Relaxed surfaces of CP6Dy8 (Fm-3m)

Miller indices refer to the conventional cell with roughly a = 11.2 Å. A slab's termination, or an adsorbate's site, needn't be the most stable one. Unless it was free, the lattice is the bulk crystal's, which may come from another functional.

A (100) slab (2 C, 16 Dy and 12 P atoms), relaxed in r2SCAN with the first 15 atoms held:
30
Lattice="7.916 0 0 0 7.916 0 0 0 23.9913" pbc="T T F"
Dy 0 0 10.214
Dy 3.958 0 10.469
P 1.979 1.979 10.469
P 5.937 1.979 10.469
Dy 0 3.958 10.469
P 1.979 5.937 10.469
P 5.937 5.937 10.469
Dy 3.958 3.958 10.724
P 3.958 0 13.267
Dy 2.159 2.159 13.267
Dy 5.757 2.159 13.267
P 0 3.958 13.267
C 3.958 3.958 13.267
Dy 2.159 5.757 13.267
Dy 5.757 5.757 13.267
P 3.958 0 7.44
P 0 3.958 7.44
Dy 1.742 1.742 7.761
Dy 6.174 1.742 7.761
Dy 1.742 6.174 7.761
Dy 6.174 6.174 7.761
C 0 0 7.876
Dy 3.958 3.958 15.811
Dy 0 0 15.955
Dy 3.958 0 15.975
Dy 0 3.958 15.975
P 1.969 1.969 16.08
P 5.947 1.969 16.08
P 1.969 5.947 16.08
P 5.947 5.947 16.08
